Relaxed structures from a DFT study of one Ga atom on free-standing monolayer 1H-WS2 with one S vacancy in the upper face

They can include metastable forms and reference structures, such as a clean host or a free molecule. Learned potentials proposed many of the starting structures, and made any amorphous part.

A slab (GaS53W27, net moment 1 μB), relaxed in r2SCAN+rVV10:
81
Lattice="14.2655 8.2362 0 -14.2655 8.2362 0 0 0 17" pbc="T T F"
S -1.603 2.772 6.445
S 14.249 8.231 6.384
S 1.594 13.7 6.448
S -4.762 2.749 6.504
S 1.59 2.722 6.481
S 4.751 2.744 6.53
S -9.497 5.484 6.498
S -6.339 5.497 6.517
S -3.178 5.505 6.511
S 0.001 5.501 6.504
S 3.172 5.476 6.528
S 6.34 5.485 6.534
S 9.513 5.492 6.517
S -7.932 8.246 6.525
S -4.759 8.248 6.53
S -1.588 8.244 6.521
S 1.588 8.232 6.522
S 4.757 8.225 6.53
S 7.926 8.234 6.518
S 11.086 8.241 6.461
S -11.107 8.252 6.476
S -6.343 10.985 6.534
S -3.167 10.988 6.523
S -0.001 10.976 6.511
S 3.174 10.968 6.512
S 6.343 10.974 6.516
S -1.576 13.725 6.469
W -1.543 0.94 7.961
W -0.012 3.64 8.035
W 11.128 6.428 8.044
W -12.765 9.086 7.996
W 3.153 14.641 8.031
W 0.059 14.685 7.968
W 3.153 3.636 8.083
W -6.34 3.662 8.076
W -3.167 3.66 8.057
W 6.336 3.658 8.098
W -7.931 6.408 8.077
W -4.756 6.41 8.085
W -1.587 6.405 8.075
W 1.583 6.398 8.082
W 4.753 6.396 8.096
W 7.934 6.408 8.086
W -9.536 9.147 8.081
W 3.171 9.148 8.087
W 6.346 9.148 8.087
W -6.347 9.155 8.095
W -3.168 9.16 8.09
W 0.002 9.152 8.082
W 9.527 9.156 8.061
W -4.748 11.905 8.088
W -1.57 11.915 8.068
W 1.586 11.903 8.062
W 4.754 11.895 8.072
S -4.744 2.744 9.628
S -1.557 2.702 9.596
S 1.519 2.658 9.598
S -6.345 5.492 9.642
S -3.165 5.48 9.636
S -0.005 5.461 9.624
S 3.155 5.468 9.65
S 9.548 5.514 9.632
S -11.191 8.213 9.6
S -7.948 8.233 9.647
S -1.582 8.234 9.646
S 1.584 8.231 9.647
S 7.951 8.242 9.642
S 11.188 8.26 9.586
S -3.152 11.005 9.646
S 0.006 10.996 9.634
S 3.166 10.992 9.637
S 6.34 10.985 9.641
S 4.732 13.736 9.62
S -1.512 13.81 9.586
S 1.571 13.779 9.599
S 6.347 5.491 9.657
S -4.755 8.24 9.653
S 4.758 8.233 9.653
S -9.53 10.968 9.652
S -6.336 10.987 9.657
Ga 14.163 8.204 10.616

A slab (GaS53W27, net moment 1 μB), relaxed in r2SCAN+rVV10:
81
Lattice="14.2655 8.2362 0 -14.2655 8.2362 0 0 0 17" pbc="T T F"
S 0.001 0.006 6.387
S -4.756 2.767 6.526
S -1.601 2.766 6.464
S 1.6 2.772 6.459
S 4.755 2.767 6.523
S -9.51 5.515 6.516
S -6.346 5.513 6.532
S -3.181 5.512 6.52
S -0.001 5.532 6.495
S 3.179 5.516 6.517
S 6.343 5.515 6.53
S 9.506 5.514 6.514
S -11.112 8.273 6.481
S -7.939 8.263 6.53
S -4.768 8.257 6.531
S -1.594 8.26 6.514
S 1.592 8.262 6.514
S 4.766 8.26 6.531
S 7.938 8.265 6.53
S 11.113 8.275 6.483
S -6.348 11.002 6.529
S -3.18 10.996 6.513
S -0.001 10.995 6.501
S 3.177 10.999 6.514
S 6.345 11.004 6.532
S -1.599 13.726 6.451
S 1.595 13.729 6.453
W -1.485 0.941 7.989
W 1.488 0.952 7.984
W 0 3.673 8.029
W -11.132 6.438 8.044
W 11.127 6.435 8.042
W -0.008 14.675 7.959
W -6.337 3.683 8.095
W -3.158 3.672 8.075
W 3.157 3.675 8.072
W 6.336 3.684 8.093
W -7.938 6.432 8.09
W -4.758 6.426 8.093
W -1.587 6.427 8.072
W 1.585 6.428 8.072
W 4.756 6.428 8.091
W 7.935 6.432 8.089
W -9.541 9.177 8.079
W -6.353 9.175 8.096
W -3.175 9.174 8.085
W -0.001 9.172 8.073
W 3.172 9.176 8.085
W 6.351 9.175 8.097
W 9.54 9.176 8.082
W -4.753 11.922 8.081
W -1.582 11.923 8.056
W 1.578 11.924 8.057
W 4.75 11.924 8.083
S -1.526 2.72 9.604
S 1.529 2.725 9.603
S -4.736 2.763 9.648
S 4.734 2.765 9.645
S -9.549 5.531 9.632
S -3.159 5.502 9.643
S -0.001 5.493 9.618
S 3.158 5.503 9.642
S 9.544 5.529 9.63
S -11.216 8.27 9.591
S -1.584 8.256 9.639
S 1.581 8.256 9.639
S 11.214 8.264 9.593
S -3.16 11.016 9.638
S -0.002 11.012 9.625
S 3.155 11.018 9.639
S -1.544 13.796 9.593
S 1.535 13.8 9.592
S -6.348 5.516 9.656
S 6.346 5.516 9.654
S -7.957 8.262 9.652
S -4.759 8.26 9.654
S 4.756 8.261 9.654
S 7.954 8.261 9.653
S -6.34 11.01 9.653
S 6.337 11.01 9.655
Ga 0.013 16.362 10.613

A slab (GaS53W27, net moment 1 μB), relaxed in r2SCAN+rVV10:
81
Lattice="14.2655 8.2362 0 -14.2655 8.2362 0 0 0 17" pbc="T T F"
Ga 12.677 7.319 5.89
S 14.259 8.233 7.817
S 1.598 2.727 7.93
S -1.605 2.775 7.887
S 11.083 8.245 7.909
S -11.107 8.258 7.93
S -1.584 13.713 7.908
S 1.601 13.697 7.887
S 4.754 2.746 7.982
S -4.77 2.758 7.959
S -9.499 5.488 7.954
S -6.343 5.498 7.977
S -3.18 5.501 7.968
S 0.002 5.504 7.954
S 3.172 5.482 7.98
S 6.336 5.488 7.988
S 9.504 5.488 7.962
S -7.934 8.244 7.98
S -4.765 8.24 7.987
S -1.591 8.238 7.975
S 1.589 8.232 7.977
S 4.753 8.228 7.987
S 7.913 8.237 7.97
S -6.347 10.981 7.988
S -3.177 10.973 7.97
S 0.003 10.964 7.958
S 3.173 10.97 7.968
S 6.338 10.978 7.975
W -1.523 0.951 9.399
W 0.06 14.679 9.399
W 1.495 0.865 9.453
W -0.009 3.64 9.48
W 3.155 3.64 9.532
W -6.343 3.664 9.534
W -3.165 3.653 9.51
W -7.935 6.41 9.535
W -4.757 6.406 9.544
W -1.587 6.401 9.529
W 1.582 6.398 9.535
W 7.933 6.411 9.537
W 11.123 6.423 9.487
W 0.001 9.15 9.533
W -9.537 9.15 9.532
W -3.172 9.155 9.543
W 3.168 9.152 9.543
W 6.342 9.15 9.543
W 9.515 9.163 9.511
W -4.748 11.903 9.536
W -1.574 11.897 9.51
W 1.58 11.907 9.51
W 4.749 11.9 9.529
W 3.147 14.646 9.48
W 6.335 3.659 9.551
W 4.75 6.399 9.551
W -6.35 9.153 9.551
S -1.541 2.681 11.044
S 1.518 2.658 11.049
S -11.207 8.224 11.049
S 11.202 8.264 11.015
S -1.509 13.807 11.015
S 1.55 13.799 11.044
S -4.742 2.739 11.084
S 4.732 2.734 11.105
S -6.349 5.491 11.102
S -3.162 5.471 11.092
S -0.004 5.456 11.075
S 3.153 5.468 11.104
S 6.348 5.494 11.11
S 9.553 5.517 11.078
S -7.955 8.235 11.105
S -4.757 8.238 11.11
S -1.583 8.231 11.098
S 1.58 8.231 11.101
S 4.754 8.236 11.11
S 7.952 8.244 11.096
S -6.335 10.989 11.11
S -3.151 11.003 11.096
S 0 10.998 11.083
S 3.156 11 11.092
S 6.335 10.988 11.099
S 4.721 13.743 11.075

A slab (GaS53W27, net moment 1 μB), relaxed in r2SCAN+rVV10:
81
Lattice="14.2655 8.2362 0 -14.2655 8.2362 0 0 0 17" pbc="T T F"
Ga 12.666 9.122 5.93
S -1.583 2.788 7.838
S 1.619 13.679 7.847
S 0.034 16.434 7.771
S -4.757 2.747 7.909
S 1.626 2.72 7.876
S -9.485 5.477 7.915
S -6.329 5.489 7.936
S -3.165 5.497 7.923
S 0.027 5.504 7.907
S 3.197 5.475 7.936
S 6.359 5.476 7.947
S -11.09 8.246 7.889
S -7.918 8.232 7.941
S -4.748 8.231 7.946
S -1.572 8.229 7.932
S 1.612 8.226 7.934
S 4.777 8.218 7.946
S 7.937 8.224 7.927
S 11.089 8.215 7.858
S -9.489 10.97 7.94
S -6.329 10.967 7.947
S -3.158 10.961 7.928
S 0.021 10.954 7.916
S 3.195 10.958 7.926
S 6.356 10.967 7.934
S -4.741 13.705 7.92
S -1.569 13.681 7.85
W -1.49 0.94 9.345
W 0.049 14.646 9.347
W 1.506 0.87 9.404
W 0.022 3.636 9.43
W -3.109 14.63 9.436
W 3.159 14.636 9.439
W -3.155 3.645 9.462
W 3.177 3.632 9.486
W -6.324 3.653 9.49
W -7.92 6.398 9.495
W -4.741 6.396 9.501
W -1.567 6.391 9.483
W 1.606 6.391 9.49
W 4.774 6.389 9.509
W 7.958 6.398 9.494
W -9.521 9.14 9.492
W -6.334 9.141 9.512
W -3.153 9.143 9.502
W 0.02 9.138 9.492
W 3.191 9.141 9.502
W 6.366 9.139 9.502
W 9.544 9.154 9.462
W -7.911 11.883 9.51
W -4.731 11.888 9.495
W -1.557 11.891 9.465
W 1.602 11.892 9.468
W 4.768 11.888 9.489
S -4.718 2.727 11.039
S -1.517 2.673 10.986
S 1.536 2.655 11.004
S 0.018 5.447 11.028
S -3.144 5.459 11.046
S -11.198 8.218 11.004
S 11.239 8.249 10.956
S 0.02 10.986 11.04
S -4.688 13.739 11.034
S 4.735 13.732 11.035
S -1.495 13.789 10.981
S 1.558 13.784 10.995
S -6.331 5.479 11.06
S 3.175 5.459 11.061
S 6.371 5.483 11.068
S -7.94 8.223 11.065
S -4.739 8.226 11.069
S -1.563 8.218 11.055
S 1.602 8.221 11.059
S 4.778 8.225 11.068
S 7.981 8.233 11.05
S -9.515 10.96 11.063
S -6.318 10.976 11.07
S -3.133 10.99 11.054
S 3.176 10.988 11.052
S 6.357 10.977 11.057

A slab (GaS53W27, net moment 1 μB), relaxed in r2SCAN+rVV10:
81
Lattice="14.2655 8.2362 0 -14.2655 8.2362 0 0 0 17" pbc="T T F"
Ga -0.005 1.833 5.89
S -0.001 0.005 7.816
S 1.597 2.75 7.908
S -1.6 2.751 7.908
S -11.062 8.236 7.887
S 11.059 8.236 7.887
S -1.562 13.723 7.931
S 1.56 13.723 7.931
S -6.338 5.493 7.975
S -3.177 5.5 7.97
S -0.001 5.496 7.962
S 3.175 5.499 7.97
S 6.336 5.493 7.975
S -7.914 8.237 7.968
S -4.749 8.24 7.988
S -1.584 8.24 7.989
S 1.582 8.24 7.989
S 4.747 8.24 7.988
S 7.911 8.237 7.968
S -9.494 10.986 7.959
S -6.334 10.978 7.977
S -3.161 10.983 7.981
S -0.001 10.98 7.983
S 3.159 10.983 7.981
S 6.332 10.978 7.977
S 9.492 10.986 7.959
S -4.766 13.716 7.954
S 4.764 13.716 7.954
W -12.683 9.078 9.399
W 12.681 9.079 9.398
W -3.178 3.649 9.51
W -0.001 3.627 9.486
W 3.175 3.649 9.51
W -11.11 6.422 9.48
W -7.931 6.408 9.529
W -4.753 6.404 9.543
W -1.585 6.395 9.537
W 1.584 6.395 9.537
W 4.751 6.403 9.543
W 7.929 6.408 9.529
W 11.109 6.422 9.48
W -9.522 9.148 9.51
W 9.52 9.149 9.51
W -6.341 9.151 9.544
W 6.339 9.151 9.544
W -7.923 11.895 9.534
W -4.749 11.901 9.535
W -1.575 11.918 9.533
W 1.573 11.918 9.533
W 4.747 11.901 9.535
W 7.921 11.895 9.534
W -0.001 14.743 9.453
W -3.166 9.158 9.552
W -0.001 9.155 9.552
W 3.164 9.158 9.552
S -1.556 2.638 11.014
S 1.553 2.638 11.014
S -11.175 8.229 11.044
S 11.174 8.229 11.043
S -1.542 13.827 11.049
S 1.54 13.828 11.049
S -0.001 5.439 11.078
S -9.541 5.51 11.075
S -6.348 5.49 11.099
S -3.163 5.461 11.096
S 3.161 5.461 11.096
S 6.346 5.49 11.099
S 9.539 5.51 11.075
S -7.949 8.237 11.093
S -4.756 8.235 11.11
S -1.584 8.226 11.11
S 1.582 8.226 11.11
S 4.754 8.235 11.11
S 7.947 8.237 11.092
S -9.524 10.972 11.083
S -6.338 10.987 11.102
S -3.159 11.006 11.105
S -0.001 11.005 11.106
S 3.157 11.006 11.105
S 6.336 10.987 11.102
S 9.522 10.972 11.083

A slab (GaS53W27, net moment 1 μB), relaxed in r2SCAN+rVV10:
81
Lattice="14.2655 8.2362 0 -14.2655 8.2362 0 0 0 17" pbc="T T F"
S 0.02 0.55 6.379
S -1.839 13.459 6.736
S -1.673 2.893 6.944
S 1.619 2.903 6.936
S 11.009 8.275 6.914
S -4.804 2.78 7.085
S 9.421 5.44 7.058
S -3.211 5.55 7.12
S 3.184 5.516 7.125
S -0.016 5.587 7.069
S 7.886 8.217 7.106
S -3.206 10.918 7.142
S 6.315 5.446 7.152
S -6.357 5.5 7.184
S -11.113 8.121 7.168
S -7.98 8.226 7.221
S -4.8 8.241 7.194
S 4.755 8.226 7.166
S -1.605 8.267 7.163
S 1.594 8.256 7.165
S -9.518 10.911 7.16
S -6.376 10.941 7.181
S 0.053 10.966 7.194
S 3.169 10.989 7.24
S 6.325 10.966 7.185
S 4.775 13.674 7.21
Ga -0.56 15.135 7.237
S 1.479 13.796 7.563
W -1.533 0.991 8.342
W 1.423 1.02 8.431
W -0.025 3.693 8.536
W 11.081 6.426 8.475
W -3.185 3.676 8.625
W 3.147 3.654 8.648
W 9.525 9.155 8.597
W -4.761 6.407 8.739
W -1.602 6.415 8.685
W 1.578 6.403 8.685
W 4.756 6.386 8.717
W 7.929 6.384 8.673
W -9.615 9.105 8.739
W -3.197 9.149 8.744
W -0.005 9.138 8.74
W 6.357 9.119 8.721
W -7.956 11.865 8.733
W -4.76 11.897 8.693
W -1.581 11.855 8.657
W 7.934 11.881 8.719
W -7.923 6.382 8.775
W -6.377 9.14 8.771
W 3.188 9.12 8.753
W 4.788 11.862 8.799
W 1.601 11.808 8.865
W 3.29 14.517 8.87
W 0.648 15.166 9.437
S 11.263 8.246 10.009
S -1.4 13.899 9.991
S -1.535 2.65 10.069
S 1.479 2.705 10.109
S -0.018 5.441 10.2
S 3.144 5.453 10.248
S 8.005 8.216 10.228
S 9.562 10.937 10.216
S -4.657 13.78 10.177
S 4.667 2.715 10.274
S -6.307 5.462 10.31
S -3.151 5.452 10.253
S 6.356 5.476 10.272
S -11.549 8.178 10.256
S -8.005 8.235 10.325
S -4.771 8.23 10.321
S -1.6 8.21 10.288
S 1.578 8.191 10.291
S 4.785 8.191 10.298
S 6.4 10.924 10.313
S -6.343 11 10.295
S -3.162 11.023 10.267
S -0.072 10.952 10.32
S -9.389 5.428 10.406
S 3.22 10.881 10.371
S 1.85 13.504 10.621

A slab (GaS53W27, net moment 1 μB), relaxed in r2SCAN+rVV10:
81
Lattice="14.2655 8.2362 0 -14.2655 8.2362 0 0 0 17" pbc="T T F"
Ga -0.04 14.641 5.934
S -0.022 0.05 7.764
S -1.613 2.785 7.843
S 11.039 8.254 7.833
S 1.591 2.731 7.886
S -4.777 2.764 7.907
S 4.753 2.758 7.933
S -9.488 5.491 7.9
S -6.338 5.506 7.928
S -3.18 5.511 7.922
S -0.004 5.499 7.918
S 3.161 5.487 7.938
S 6.324 5.494 7.942
S 9.489 5.497 7.914
S -1.592 8.244 7.937
S 1.579 8.235 7.939
S 4.741 8.233 7.944
S 7.898 8.242 7.921
S -11.086 8.269 7.861
S -7.923 8.254 7.929
S -4.759 8.252 7.943
S -6.346 10.992 7.942
S -3.174 10.989 7.93
S -0.006 10.972 7.917
S 3.164 10.974 7.924
S 6.331 10.982 7.926
S -1.599 13.731 7.87
S 1.603 13.708 7.85
W 12.668 9.152 9.33
W -0.015 3.63 9.439
W -11.1 6.427 9.425
W 11.1 6.455 9.431
W -12.73 9.065 9.389
W 0.066 14.741 9.365
W 3.151 3.642 9.485
W -6.349 3.671 9.484
W -3.174 3.661 9.46
W 6.332 3.666 9.505
W -7.93 6.418 9.483
W -4.757 6.415 9.498
W -1.59 6.405 9.49
W 1.574 6.399 9.497
W 4.74 6.403 9.508
W 7.919 6.417 9.489
W -9.53 9.156 9.479
W -6.347 9.163 9.505
W -3.171 9.168 9.503
W -0.005 9.158 9.496
W 3.159 9.157 9.502
W 6.33 9.157 9.497
W 9.505 9.163 9.456
W -4.752 11.916 9.492
W -1.571 11.917 9.469
W 1.57 11.912 9.469
W 4.744 11.908 9.479
S 1.522 2.635 10.991
S -4.75 2.746 11.031
S -1.565 2.662 10.98
S -0.012 5.447 11.034
S -9.539 5.514 11.024
S -3.167 5.474 11.049
S 9.543 5.53 11.03
S -11.186 8.219 11.005
S 7.939 8.25 11.047
S 11.17 8.265 10.981
S -0.004 11.014 11.046
S 3.15 11.011 11.047
S 6.329 10.996 11.05
S -1.512 13.847 10.959
S 1.557 13.825 10.989
S 4.731 2.738 11.057
S -6.35 5.498 11.053
S 3.146 5.467 11.063
S 6.339 5.499 11.065
S -7.951 8.242 11.054
S -4.757 8.247 11.066
S -1.586 8.238 11.06
S 1.573 8.236 11.063
S 4.745 8.242 11.066
S -6.337 10.998 11.064
S -3.152 11.021 11.053

A slab (GaS53W27, net moment 1 μB), relaxed in r2SCAN+rVV10:
81
Lattice="14.2655 8.2362 0 -14.2655 8.2362 0 0 0 17" pbc="T T F"
Ga -0.018 14.645 5.936
S -0.01 0.055 7.763
S 11.038 8.25 7.829
S -11.058 8.257 7.841
S 1.596 2.739 7.872
S -4.773 2.756 7.909
S -1.606 2.763 7.853
S 4.761 2.754 7.921
S -9.487 5.486 7.9
S -6.332 5.496 7.927
S -3.173 5.497 7.924
S -0.002 5.488 7.919
S 3.164 5.487 7.931
S 6.325 5.491 7.933
S 9.486 5.488 7.907
S -7.91 8.244 7.922
S -4.749 8.241 7.941
S -1.586 8.236 7.939
S 1.58 8.232 7.94
S 4.74 8.233 7.941
S 7.897 8.239 7.918
S -6.34 10.983 7.934
S -3.167 10.983 7.93
S -0.004 10.971 7.922
S 3.161 10.977 7.927
S 6.331 10.979 7.927
S -1.593 13.729 7.874
S 1.592 13.721 7.867
W 12.66 9.103 9.337
W -0.007 3.617 9.439
W -11.092 6.434 9.425
W 11.092 6.445 9.428
W -12.687 9.063 9.363
W 0.027 14.765 9.382
W -3.17 3.647 9.462
W 3.159 3.639 9.473
W -6.346 3.663 9.485
W 6.337 3.661 9.495
W -7.924 6.411 9.481
W -4.75 6.405 9.498
W -1.585 6.395 9.491
W 1.577 6.393 9.495
W 4.742 6.4 9.502
W 7.918 6.411 9.483
W -9.517 9.15 9.468
W -6.338 9.155 9.499
W -3.165 9.16 9.502
W -0.003 9.154 9.498
W 3.159 9.156 9.502
W 6.33 9.153 9.496
W 9.505 9.153 9.458
W -4.75 11.908 9.486
W -1.569 11.916 9.474
W 1.567 11.914 9.474
W 4.745 11.905 9.481
S -1.56 2.636 10.973
S 1.541 2.624 10.978
S -0.006 5.436 11.033
S -9.536 5.513 11.024
S -3.161 5.463 11.049
S 9.536 5.52 11.026
S -11.167 8.222 11.002
S -7.943 8.238 11.048
S 7.936 8.242 11.045
S 11.16 8.242 10.99
S -9.527 10.969 11.044
S 3.15 11.011 11.049
S 9.517 10.972 11.033
S -1.531 13.846 10.972
S 1.549 13.837 10.984
S -6.345 5.491 11.052
S 3.151 5.46 11.056
S 6.34 5.492 11.058
S -4.751 8.239 11.064
S -1.583 8.23 11.061
S 1.576 8.229 11.062
S 4.745 8.237 11.064
S -6.334 10.992 11.057
S -3.152 11.015 11.052
S -0.002 11.012 11.05
S 6.33 10.991 11.05
